Relaxed structures from a DFT study of the fcc Cu(111) / 6.8 C atoms per nm² / hcp Ru(0001) junction

They can include metastable forms and reference structures, such as a clean host or a free molecule. Learned potentials proposed many of the starting structures, and made any amorphous part.

The stack (C5Cu64Ru60), relaxed in r2SCAN under constraints:
129
Lattice="9.2419 0 0 -4.621 8.0038 0 0 0 33" pbc="T T F"
Cu 5.332 0.205 6.5
Cu 2.844 0.821 6.5
Cu 0.355 1.437 6.5
Cu 7.109 2.052 6.5
Cu 4.621 2.668 6.5
Cu 2.133 3.284 6.5
Cu -0.355 3.899 6.5
Cu 6.398 4.515 6.5
Cu 3.91 5.131 6.5
Cu 1.422 5.746 6.5
Cu -1.066 6.362 6.5
Cu -3.555 6.978 6.5
Cu 3.199 7.593 6.5
Cu 1.422 0.41 8.544
Cu 8.176 1.026 8.544
Cu 5.687 1.642 8.544
Cu 3.199 2.257 8.544
Cu 0.711 2.873 8.544
Cu -1.777 3.489 8.544
Cu 4.976 4.104 8.544
Cu 2.488 4.72 8.544
Cu 0 5.336 8.544
Cu -2.488 5.952 8.544
Cu 4.266 6.567 8.544
Cu 1.777 7.183 8.544
Cu -0.711 7.799 8.544
Cu -0.689 2.475 10.533
Cu 0 0.012 10.587
Cu 6.761 0.576 10.567
Cu 4.272 1.2 10.59
Cu 1.806 1.848 10.578
Cu 6.026 3.045 10.56
Cu 3.566 3.678 10.608
Cu 1.07 4.319 10.581
Cu -1.477 4.942 10.552
Cu 5.292 5.546 10.589
Cu 2.832 6.143 10.608
Cu 0.332 6.746 10.596
Cu -2.153 7.388 10.594
Cu 7.188 2.016 12.512
Cu -0.454 3.996 12.528
Cu 5.407 0.144 12.623
Cu 0.412 1.526 12.591
Cu 2.102 3.328 12.632
Cu 6.271 4.434 12.581
Cu -3.592 6.977 12.645
Cu 2.865 0.793 12.656
Cu 4.637 2.552 12.682
Cu 3.865 5.075 12.682
Cu 1.392 5.776 12.681
Cu -1.141 6.355 12.668
Cu 3.279 7.581 12.663
Cu -0.172 0.634 14.738
Cu 4.438 0.833 14.72
Cu 2.318 2.085 14.718
Cu 0.018 3.353 14.714
Cu -2.252 7.361 14.713
Cu 6.624 2.265 14.783
Cu -2.104 4.76 14.752
Cu 2.338 4.831 14.753
Cu 0.011 6.058 14.837
Cu 4.477 6.135 14.8
Cu 2.161 7.321 14.801
Cu 4.522 3.578 14.86
C 1.557 0.681 15.94
C 5.93 0.69 15.943
C -0.973 2.119 15.917
C -3.135 5.925 15.929
C 1.573 3.548 15.957
Ru 7.591 0.679 17.101
Ru 0.683 2.071 17.098
Ru -3.966 7.356 17.108
Ru 3.042 0.72 17.184
Ru 5.241 2.101 17.167
Ru -1.66 3.429 17.178
Ru 3.073 3.418 17.181
Ru 5.272 4.666 17.165
Ru 0.671 4.801 17.162
Ru -1.563 6.031 17.159
Ru 2.993 6.063 17.21
Ru 0.638 7.329 17.167
Ru 1.443 0.721 19.298
Ru 6.071 0.73 19.333
Ru -0.862 2.052 19.298
Ru 3.754 2.057 19.307
Ru 1.445 3.386 19.315
Ru 6.073 3.384 19.288
Ru -0.857 4.721 19.3
Ru 3.757 4.736 19.298
Ru -3.166 6.065 19.335
Ru 1.459 6.057 19.291
Ru -0.868 7.391 19.291
Ru 3.766 7.4 19.269
Ru 5.304 4.723 21.442
Ru 0.68 7.393 21.44
Ru 2.99 0.725 21.5
Ru 7.618 0.721 21.464
Ru 0.681 2.057 21.462
Ru 5.299 2.062 21.464
Ru -1.627 3.391 21.499
Ru 2.993 3.394 21.459
Ru 0.683 4.728 21.458
Ru -1.622 6.058 21.462
Ru 2.995 6.067 21.505
Ru -3.943 7.397 21.467
Ru 1.449 0.726 23.6
Ru 6.07 0.726 23.6
Ru -0.861 2.06 23.6
Ru 3.76 2.06 23.6
Ru 1.449 3.394 23.6
Ru 6.07 3.394 23.6
Ru -0.861 4.728 23.6
Ru 3.76 4.728 23.6
Ru -3.172 6.062 23.6
Ru 1.449 6.062 23.6
Ru -0.861 7.396 23.6
Ru 3.76 7.396 23.6
Ru 2.989 0.726 25.746
Ru 7.61 0.726 25.746
Ru 0.679 2.06 25.746
Ru 5.3 2.06 25.746
Ru -1.632 3.394 25.746
Ru 2.989 3.394 25.746
Ru 0.679 4.728 25.746
Ru 5.3 4.728 25.746
Ru -1.632 6.062 25.746
Ru 2.989 6.062 25.746
Ru -3.942 7.396 25.746
Ru 0.679 7.396 25.746

The stack (C5Cu64Ru60), relaxed in r2SCAN under constraints:
129
Lattice="9.2419 0 0 -4.621 8.0038 0 0 0 33" pbc="T T F"
Cu 5.332 0.205 6.5
Cu 2.844 0.821 6.5
Cu 0.355 1.437 6.5
Cu 7.109 2.052 6.5
Cu 4.621 2.668 6.5
Cu 2.133 3.284 6.5
Cu -0.355 3.899 6.5
Cu 6.398 4.515 6.5
Cu 3.91 5.131 6.5
Cu 1.422 5.746 6.5
Cu -1.066 6.362 6.5
Cu -3.555 6.978 6.5
Cu 3.199 7.593 6.5
Cu 1.422 0.41 8.544
Cu 8.176 1.026 8.544
Cu 5.687 1.642 8.544
Cu 3.199 2.257 8.544
Cu 0.711 2.873 8.544
Cu -1.777 3.489 8.544
Cu 4.976 4.104 8.544
Cu 2.488 4.72 8.544
Cu 0 5.336 8.544
Cu -2.488 5.952 8.544
Cu 4.266 6.567 8.544
Cu 1.777 7.183 8.544
Cu -0.711 7.799 8.544
Cu 6.751 0.602 10.593
Cu 4.266 1.229 10.597
Cu 1.771 1.84 10.57
Cu -0.725 2.456 10.565
Cu 6.044 3.069 10.591
Cu 3.564 3.682 10.597
Cu 1.062 4.301 10.56
Cu -1.436 4.932 10.578
Cu 5.331 5.534 10.591
Cu 2.852 6.143 10.576
Cu 0.359 6.767 10.577
Cu -2.148 7.394 10.567
Cu 4.606 7.991 10.576
Cu 5.317 0.194 12.647
Cu 2.835 0.843 12.622
Cu 0.335 1.424 12.599
Cu 7.117 2.039 12.636
Cu 2.142 3.261 12.596
Cu -0.376 3.902 12.576
Cu 1.444 5.714 12.595
Cu -1.09 6.421 12.597
Cu -3.572 6.98 12.625
Cu 3.198 7.562 12.642
Cu 4.619 2.659 12.679
Cu 6.391 4.497 12.65
Cu 3.925 5.1 12.661
Cu -0.047 5.439 14.534
Cu 1.422 0.474 14.644
Cu 0.71 2.851 14.56
Cu -2.465 5.921 14.649
Cu 8.213 1.002 14.723
Cu 5.764 1.681 14.688
Cu -1.741 3.469 14.703
Cu 2.494 4.637 14.67
Cu 4.212 6.486 14.745
Cu 1.733 7.053 14.658
Cu 5.005 4.085 14.797
Cu -0.751 7.951 14.767
C 4.304 1.631 15.937
C 2.051 3.127 15.946
C -3.458 7 15.888
C 6.824 0.339 16.003
C -0.426 4.285 16.014
Ru 2.731 1.61 17.048
Ru 5.091 0.239 17.134
Ru 0.448 0.279 17.206
Ru 0.44 2.928 17.188
Ru 5.097 2.99 17.194
Ru -1.943 4.277 17.226
Ru 2.814 4.346 17.247
Ru 5.082 5.596 17.158
Ru 0.447 5.66 17.184
Ru 2.784 6.887 17.191
Ru -1.885 6.961 17.181
Ru 7.439 1.673 17.256
Ru 1.987 0.29 19.324
Ru 4.285 1.607 19.309
Ru 1.996 2.943 19.336
Ru -2.624 5.627 19.333
Ru 1.972 5.613 19.325
Ru 4.288 6.948 19.326
Ru -0.31 6.956 19.339
Ru 6.611 0.285 19.358
Ru -0.324 1.622 19.388
Ru 6.597 2.949 19.353
Ru -0.324 4.29 19.354
Ru 4.304 4.259 19.377
Ru 0.452 0.285 21.511
Ru 5.063 0.284 21.481
Ru 2.759 1.618 21.483
Ru 7.377 1.62 21.527
Ru 5.066 2.946 21.519
Ru 0.452 2.956 21.491
Ru -1.864 4.284 21.488
Ru 2.755 4.289 21.52
Ru 0.445 5.625 21.52
Ru 5.068 5.621 21.463
Ru 2.752 6.949 21.484
Ru -1.859 6.961 21.513
Ru 1.991 0.285 23.634
Ru 6.612 0.285 23.634
Ru -0.32 1.619 23.634
Ru 4.301 1.619 23.634
Ru 1.991 2.953 23.634
Ru 6.612 2.953 23.634
Ru -0.32 4.287 23.634
Ru 4.301 4.287 23.634
Ru -2.63 5.621 23.634
Ru 1.991 5.621 23.634
Ru -0.32 6.955 23.634
Ru 4.301 6.955 23.634
Ru 0.45 0.285 25.78
Ru 5.071 0.285 25.78
Ru 2.761 1.619 25.78
Ru 7.382 1.619 25.78
Ru 0.45 2.953 25.78
Ru 5.071 2.953 25.78
Ru -1.86 4.287 25.78
Ru 2.761 4.287 25.78
Ru 0.45 5.621 25.78
Ru 5.071 5.621 25.78
Ru -1.86 6.955 25.78
Ru 2.761 6.955 25.78

The stack (C5Cu65Ru60), relaxed in r2SCAN under constraints:
130
Lattice="9.2419 0 0 -4.621 8.0038 0 0 0 33" pbc="T T F"
Cu 5.332 0.205 6.5
Cu 2.844 0.821 6.5
Cu 0.355 1.437 6.5
Cu 7.109 2.052 6.5
Cu 4.621 2.668 6.5
Cu 2.133 3.284 6.5
Cu -0.355 3.899 6.5
Cu 6.398 4.515 6.5
Cu 3.91 5.131 6.5
Cu 1.422 5.746 6.5
Cu -1.066 6.362 6.5
Cu -3.555 6.978 6.5
Cu 3.199 7.593 6.5
Cu 1.422 0.41 8.544
Cu 8.176 1.026 8.544
Cu 5.687 1.642 8.544
Cu 3.199 2.257 8.544
Cu 0.711 2.873 8.544
Cu -1.777 3.489 8.544
Cu 4.976 4.104 8.544
Cu 2.488 4.72 8.544
Cu 0 5.336 8.544
Cu -2.488 5.952 8.544
Cu 4.266 6.567 8.544
Cu 1.777 7.183 8.544
Cu -0.711 7.799 8.544
Cu 6.748 0.604 10.565
Cu 4.264 1.219 10.576
Cu 1.795 1.845 10.585
Cu -0.711 2.465 10.571
Cu 6.032 3.077 10.571
Cu 3.55 3.687 10.589
Cu 1.073 4.29 10.584
Cu -1.426 4.926 10.579
Cu 5.319 5.548 10.586
Cu 2.834 6.14 10.573
Cu 0.348 6.751 10.589
Cu -2.136 7.381 10.606
Cu -4.617 8.003 10.566
Cu 5.318 0.184 12.61
Cu 0.384 1.45 12.586
Cu 7.108 2.047 12.575
Cu 4.603 2.644 12.619
Cu -0.344 3.919 12.618
Cu 6.376 4.533 12.602
Cu 3.889 5.124 12.643
Cu 1.418 5.708 12.634
Cu 3.208 7.552 12.577
Cu 2.858 0.827 12.658
Cu 2.15 3.273 12.688
Cu -1.066 6.355 12.668
Cu -3.576 6.978 12.655
Cu 8.231 0.875 14.533
Cu 5.682 1.601 14.613
Cu -1.805 3.599 14.581
Cu 4.987 4.035 14.63
Cu 1.814 7.215 14.596
Cu 1.395 0.44 14.669
Cu 0.701 2.878 14.687
Cu -2.482 5.915 14.727
Cu 3.191 2.247 14.832
Cu 2.436 4.686 14.792
Cu -0.002 5.359 14.778
Cu 4.299 6.502 14.797
Cu -0.671 7.852 14.754
C 7.072 2.088 15.886
C -0.714 2.252 15.976
C -2.202 7.429 15.951
C 3.988 4.814 16.087
C 1.41 6.084 16.078
Ru 3.153 0.836 17.225
Ru 3.137 6.204 17.225
Ru 0.807 7.542 17.234
Ru 7.79 0.776 17.341
Ru 5.488 2.124 17.254
Ru 0.877 2.161 17.251
Ru 3.152 3.413 17.259
Ru -1.488 3.573 17.346
Ru 0.79 4.76 17.33
Ru 5.523 4.827 17.262
Ru -1.484 6.134 17.285
Ru -3.752 7.493 17.259
Ru 1.611 0.814 19.388
Ru 6.231 0.808 19.4
Ru 3.929 2.157 19.448
Ru 1.635 3.466 19.393
Ru 6.218 3.48 19.396
Ru 3.919 4.818 19.411
Ru -3.008 6.149 19.408
Ru 1.608 6.147 19.434
Ru -0.684 7.489 19.385
Ru -0.684 2.143 19.455
Ru -0.68 4.815 19.48
Ru 3.919 7.454 19.459
Ru 3.153 0.806 21.544
Ru 7.775 0.803 21.583
Ru 0.855 2.147 21.565
Ru 5.465 2.137 21.592
Ru -1.476 3.475 21.566
Ru 3.155 3.475 21.582
Ru 0.852 4.808 21.609
Ru 5.463 4.809 21.567
Ru -1.474 6.149 21.573
Ru 3.151 6.14 21.577
Ru -3.777 7.479 21.588
Ru 0.845 7.477 21.57
Ru 1.61 0.807 23.713
Ru 6.231 0.807 23.713
Ru -0.7 2.141 23.713
Ru 3.921 2.141 23.713
Ru 1.61 3.475 23.713
Ru 6.231 3.475 23.713
Ru -0.7 4.809 23.713
Ru 3.921 4.809 23.713
Ru -3.011 6.143 23.713
Ru 1.61 6.143 23.713
Ru -0.7 7.477 23.713
Ru 3.921 7.477 23.713
Ru 3.151 0.807 25.86
Ru 7.772 0.807 25.86
Ru 0.84 2.141 25.86
Ru 5.461 2.141 25.86
Ru -1.47 3.475 25.86
Ru 3.151 3.475 25.86
Ru 0.84 4.809 25.86
Ru 5.461 4.809 25.86
Ru -1.47 6.143 25.86
Ru 3.151 6.143 25.86
Ru -3.781 7.477 25.86
Ru 0.84 7.477 25.86

The stack (C5Cu64Ru60), relaxed in r2SCAN under constraints:
129
Lattice="9.2419 0 0 -4.621 8.0038 0 0 0 33" pbc="T T F"
Cu 5.332 0.205 6.5
Cu 2.844 0.821 6.5
Cu 0.355 1.437 6.5
Cu 7.109 2.052 6.5
Cu 4.621 2.668 6.5
Cu 2.133 3.284 6.5
Cu -0.355 3.899 6.5
Cu 6.398 4.515 6.5
Cu 3.91 5.131 6.5
Cu 1.422 5.746 6.5
Cu -1.066 6.362 6.5
Cu -3.555 6.978 6.5
Cu 3.199 7.593 6.5
Cu 1.422 0.41 8.544
Cu 8.176 1.026 8.544
Cu 5.687 1.642 8.544
Cu 3.199 2.257 8.544
Cu 0.711 2.873 8.544
Cu -1.777 3.489 8.544
Cu 4.976 4.104 8.544
Cu 2.488 4.72 8.544
Cu 0 5.336 8.544
Cu -2.488 5.952 8.544
Cu 4.266 6.567 8.544
Cu 1.777 7.183 8.544
Cu -0.711 7.799 8.544
Cu 9.181 0.023 10.543
Cu 5.333 5.54 10.523
Cu 6.729 0.639 10.603
Cu 4.262 1.206 10.605
Cu 1.759 1.819 10.589
Cu -0.718 2.488 10.595
Cu 6.05 3.086 10.587
Cu 3.558 3.63 10.562
Cu 1.086 4.286 10.609
Cu -1.382 4.936 10.578
Cu 2.826 6.127 10.559
Cu 0.375 6.763 10.618
Cu -2.142 7.385 10.581
Cu 3.935 5.029 12.499
Cu -3.713 7.026 12.505
Cu 0.287 1.442 12.628
Cu 6.448 4.626 12.559
Cu -1.096 6.437 12.642
Cu 3.083 7.492 12.589
Cu 5.335 0.182 12.688
Cu 2.82 0.815 12.658
Cu 7.148 2.11 12.681
Cu 4.743 2.636 12.66
Cu 2.195 3.181 12.658
Cu -0.308 3.937 12.689
Cu 1.43 5.665 12.707
Cu -2.879 6.612 14.635
Cu 8.536 0.181 14.681
Cu 1.56 1.488 14.724
Cu 3.952 0.105 14.764
Cu 6.028 1.42 14.792
Cu 3.737 2.616 14.832
Cu -0.799 2.833 14.81
Cu 6.03 3.876 14.754
Cu 1.435 4.084 14.79
Cu -0.613 5.328 14.777
Cu 3.729 5.601 14.766
Cu 1.593 6.869 14.836
C 0.844 0.125 15.92
C 2.988 4.061 15.947
C 5.419 5.336 15.902
C -1.336 6.719 15.945
C 7.604 1.454 15.953
Ru 2.406 0.122 17.116
Ru 0.038 1.467 17.127
Ru 4.647 4.012 17.13
Ru -2.234 5.355 17.115
Ru 4.64 6.743 17.093
Ru 6.915 0.037 17.159
Ru 4.654 1.411 17.221
Ru 2.312 2.707 17.179
Ru 6.934 2.786 17.184
Ru 0.032 4.074 17.22
Ru 2.291 5.459 17.16
Ru 0.129 6.744 17.181
Ru 0.81 0.069 19.317
Ru 5.428 0.086 19.297
Ru 3.12 1.411 19.298
Ru 7.74 1.404 19.341
Ru 0.806 2.745 19.289
Ru 5.428 2.74 19.296
Ru -1.502 4.079 19.299
Ru 3.114 4.084 19.342
Ru 0.804 5.403 19.3
Ru 5.429 5.419 19.313
Ru -1.52 6.744 19.322
Ru 3.131 6.747 19.273
Ru 0.036 6.746 21.442
Ru 2.349 0.08 21.468
Ru 6.968 0.067 21.462
Ru 0.041 1.409 21.454
Ru 4.656 1.412 21.509
Ru 2.347 2.743 21.468
Ru 6.969 2.746 21.468
Ru 0.035 4.076 21.51
Ru 4.662 4.079 21.454
Ru -2.273 5.409 21.469
Ru 2.347 5.422 21.462
Ru 4.657 6.746 21.499
Ru 0.803 0.076 23.603
Ru 5.424 0.076 23.603
Ru 3.113 1.41 23.603
Ru 7.734 1.41 23.603
Ru 0.803 2.744 23.603
Ru 5.424 2.744 23.603
Ru -1.508 4.078 23.603
Ru 3.113 4.078 23.603
Ru 0.803 5.412 23.603
Ru 5.424 5.412 23.603
Ru -1.508 6.746 23.603
Ru 3.113 6.746 23.603
Ru 2.343 0.076 25.75
Ru 6.964 0.076 25.75
Ru 0.032 1.41 25.75
Ru 4.653 1.41 25.75
Ru 2.343 2.744 25.75
Ru 6.964 2.744 25.75
Ru 0.032 4.078 25.75
Ru 4.653 4.078 25.75
Ru -2.278 5.412 25.75
Ru 2.343 5.412 25.75
Ru 0.032 6.746 25.75
Ru 4.653 6.746 25.75

The stack (C5Cu65Ru57), relaxed in r2SCAN under constraints:
127
Lattice="9.2419 0 0 -4.621 8.0038 0 0 0 33" pbc="T T F"
Cu 5.332 0.205 6.5
Cu 2.844 0.821 6.5
Cu 0.355 1.437 6.5
Cu 7.109 2.052 6.5
Cu 4.621 2.668 6.5
Cu 2.133 3.284 6.5
Cu -0.355 3.899 6.5
Cu 6.398 4.515 6.5
Cu 3.91 5.131 6.5
Cu 1.422 5.746 6.5
Cu -1.066 6.362 6.5
Cu -3.555 6.978 6.5
Cu 3.199 7.593 6.5
Cu 1.422 0.41 8.544
Cu 8.176 1.026 8.544
Cu 5.687 1.642 8.544
Cu 3.199 2.257 8.544
Cu 0.711 2.873 8.544
Cu -1.777 3.489 8.544
Cu 4.976 4.104 8.544
Cu 2.488 4.72 8.544
Cu 0 5.336 8.544
Cu -2.488 5.952 8.544
Cu 4.266 6.567 8.544
Cu 1.777 7.183 8.544
Cu -0.711 7.799 8.544
Cu 9.236 0.002 10.584
Cu 6.746 0.616 10.596
Cu 4.259 1.227 10.574
Cu 1.773 1.847 10.577
Cu -0.717 2.463 10.573
Cu 6.037 3.076 10.589
Cu 3.549 3.69 10.577
Cu 1.064 4.306 10.577
Cu -1.428 4.926 10.576
Cu 5.33 5.541 10.574
Cu 2.843 6.151 10.572
Cu 0.354 6.775 10.588
Cu -2.137 7.384 10.575
Cu 5.307 0.224 12.649
Cu 2.831 0.816 12.61
Cu 0.344 1.453 12.617
Cu 7.118 2.068 12.636
Cu 4.608 2.651 12.622
Cu 2.13 3.283 12.633
Cu -0.363 3.908 12.607
Cu 6.393 4.527 12.626
Cu 3.915 5.12 12.611
Cu 1.432 5.747 12.611
Cu -1.08 6.366 12.621
Cu -3.559 6.978 12.619
Cu 3.192 7.576 12.625
Cu 1.397 0.436 14.626
Cu 4.959 4.056 14.636
Cu 0.019 5.352 14.599
Cu 8.178 0.973 14.657
Cu 5.758 1.708 14.714
Cu 3.179 2.194 14.674
Cu 0.671 2.915 14.669
Cu -1.8 3.573 14.683
Cu 2.528 4.731 14.672
Cu -2.5 5.971 14.704
Cu 4.3 6.54 14.662
Cu 1.716 7.207 14.656
Cu -0.767 7.765 14.699
Ru 7.686 2.209 16.837
Ru 3.001 7.179 16.838
Ru 5.065 0.647 16.851
Ru 1.348 1.929 16.9
Ru 3.633 3.44 16.855
Ru 6.042 4.579 16.914
Ru 1.27 4.662 16.881
Ru -0.973 6.124 16.907
Ru -3.414 7.208 16.89
C -0.745 4.086 17.059
C 3.305 1.532 17.188
C -0.262 0.711 17.323
C 4.444 5.808 17.281
C 1 6.754 17.261
Ru 6.714 0.719 18.941
Ru 2.152 0.646 19.022
Ru 4.41 2.002 19.032
Ru 2.097 3.348 19.006
Ru -0.234 4.664 19.008
Ru 4.444 4.685 19.011
Ru -2.503 6.006 19.039
Ru 2.096 5.994 19.037
Ru -0.203 1.994 19.07
Ru 6.757 3.3 19.071
Ru 4.411 7.337 19.086
Ru -0.18 7.352 19.074
Ru 3.665 0.669 21.175
Ru 8.273 0.668 21.188
Ru 1.371 2.001 21.202
Ru 5.966 2.003 21.166
Ru -0.964 3.338 21.19
Ru 3.643 3.347 21.202
Ru 1.345 4.647 21.199
Ru 5.966 4.678 21.21
Ru -0.977 5.996 21.207
Ru 3.65 6.001 21.182
Ru -3.258 7.332 21.2
Ru 1.358 7.34 21.179
Ru 2.114 0.668 23.325
Ru 6.734 0.668 23.325
Ru -0.197 2.002 23.325
Ru 4.424 2.002 23.325
Ru 2.114 3.336 23.325
Ru 6.734 3.336 23.325
Ru -0.197 4.67 23.325
Ru 4.424 4.67 23.325
Ru -2.507 6.004 23.325
Ru 2.114 6.004 23.325
Ru -0.197 7.338 23.325
Ru 4.424 7.338 23.325
Ru 3.654 0.668 25.472
Ru 8.275 0.668 25.472
Ru 1.343 2.002 25.472
Ru 5.964 2.002 25.472
Ru -0.967 3.336 25.472
Ru 3.654 3.336 25.472
Ru 1.343 4.67 25.472
Ru 5.964 4.67 25.472
Ru -0.967 6.004 25.472
Ru 3.654 6.004 25.472
Ru -3.278 7.338 25.472
Ru 1.343 7.338 25.472

The stack (C5Cu64Ru60), relaxed in r2SCAN under constraints:
129
Lattice="9.2419 0 0 -4.621 8.0038 0 0 0 33" pbc="T T F"
Cu 5.332 0.205 6.5
Cu 2.844 0.821 6.5
Cu 0.355 1.437 6.5
Cu 7.109 2.052 6.5
Cu 4.621 2.668 6.5
Cu 2.133 3.284 6.5
Cu -0.355 3.899 6.5
Cu 6.398 4.515 6.5
Cu 3.91 5.131 6.5
Cu 1.422 5.746 6.5
Cu -1.066 6.362 6.5
Cu -3.555 6.978 6.5
Cu 3.199 7.593 6.5
Cu 1.422 0.41 8.544
Cu 8.176 1.026 8.544
Cu 5.687 1.642 8.544
Cu 3.199 2.257 8.544
Cu 0.711 2.873 8.544
Cu -1.777 3.489 8.544
Cu 4.976 4.104 8.544
Cu 2.488 4.72 8.544
Cu 0 5.336 8.544
Cu -2.488 5.952 8.544
Cu 4.266 6.567 8.544
Cu 1.777 7.183 8.544
Cu -0.711 7.799 8.544
Cu 6.754 0.608 10.573
Cu 4.279 1.228 10.576
Cu 1.785 1.851 10.564
Cu -0.718 2.458 10.571
Cu 6.034 3.081 10.584
Cu 3.548 3.687 10.584
Cu 1.051 4.308 10.589
Cu -1.437 4.923 10.593
Cu 5.315 5.519 10.581
Cu 2.835 6.148 10.592
Cu 0.356 6.768 10.598
Cu -2.123 7.37 10.575
Cu -4.612 7.987 10.558
Cu 5.352 0.22 12.636
Cu 2.857 0.811 12.585
Cu 0.371 1.441 12.561
Cu 7.086 2.065 12.608
Cu 4.615 2.674 12.635
Cu 2.095 3.298 12.631
Cu -0.365 3.876 12.633
Cu -3.535 6.923 12.588
Cu 3.226 7.597 12.603
Cu 6.385 4.522 12.667
Cu 3.879 5.104 12.655
Cu 1.421 5.719 12.663
Cu -1.058 6.332 12.661
Cu 1.419 0.323 14.523
Cu 8.187 1.135 14.567
Cu 3.12 2.284 14.598
Cu 4.322 6.52 14.644
Cu 1.87 7.203 14.647
Cu -1.784 3.483 14.671
Cu 5.012 4.175 14.748
Cu 0.024 5.188 14.741
Cu -0.717 7.802 14.664
Cu 5.671 1.642 14.764
Cu 2.492 4.742 14.807
Cu -2.415 5.911 14.813
C -0.436 2.839 15.923
C 0.436 6.763 15.865
C 2.018 1.439 15.973
C 4.469 2.797 15.997
C 4.3 7.971 15.96
Ru 3.592 1.409 17.147
Ru 1.218 2.834 17.055
Ru 1.277 0.037 17.163
Ru 5.854 0.069 17.191
Ru 8.129 1.414 17.164
Ru 5.944 2.767 17.235
Ru -1.128 4.15 17.181
Ru 3.559 4.15 17.174
Ru 5.888 5.429 17.242
Ru 1.29 5.46 17.171
Ru -1.076 6.715 17.159
Ru 3.527 6.696 17.199
Ru 4.317 0.091 19.309
Ru 8.953 0.1 19.343
Ru 2.007 1.443 19.308
Ru -0.278 2.76 19.328
Ru 2.026 4.072 19.334
Ru 6.639 4.11 19.329
Ru -0.281 5.423 19.323
Ru 4.326 5.424 19.312
Ru 2.019 6.778 19.335
Ru 6.643 1.429 19.354
Ru 4.323 2.758 19.35
Ru -2.615 6.756 19.364
Ru 1.25 0.1 21.492
Ru 5.864 0.098 21.504
Ru 3.552 1.428 21.482
Ru 8.182 1.433 21.496
Ru 1.248 2.765 21.508
Ru 5.867 2.764 21.491
Ru -1.059 4.092 21.474
Ru 3.558 4.098 21.489
Ru 1.257 5.43 21.475
Ru 5.869 5.433 21.515
Ru -1.06 6.766 21.472
Ru 3.564 6.767 21.474
Ru 4.325 0.097 23.622
Ru 8.946 0.097 23.622
Ru 2.015 1.431 23.622
Ru 6.636 1.431 23.622
Ru -0.296 2.764 23.622
Ru 4.325 2.764 23.622
Ru 2.015 4.098 23.622
Ru 6.636 4.098 23.622
Ru -0.296 5.432 23.622
Ru 4.325 5.432 23.622
Ru -2.606 6.766 23.622
Ru 2.015 6.766 23.622
Ru 1.245 0.097 25.769
Ru 5.866 0.097 25.769
Ru 3.555 1.431 25.769
Ru 8.176 1.431 25.769
Ru 1.245 2.764 25.769
Ru 5.866 2.764 25.769
Ru -1.066 4.098 25.769
Ru 3.555 4.098 25.769
Ru 1.245 5.432 25.769
Ru 5.866 5.432 25.769
Ru -1.066 6.766 25.769
Ru 3.555 6.766 25.769
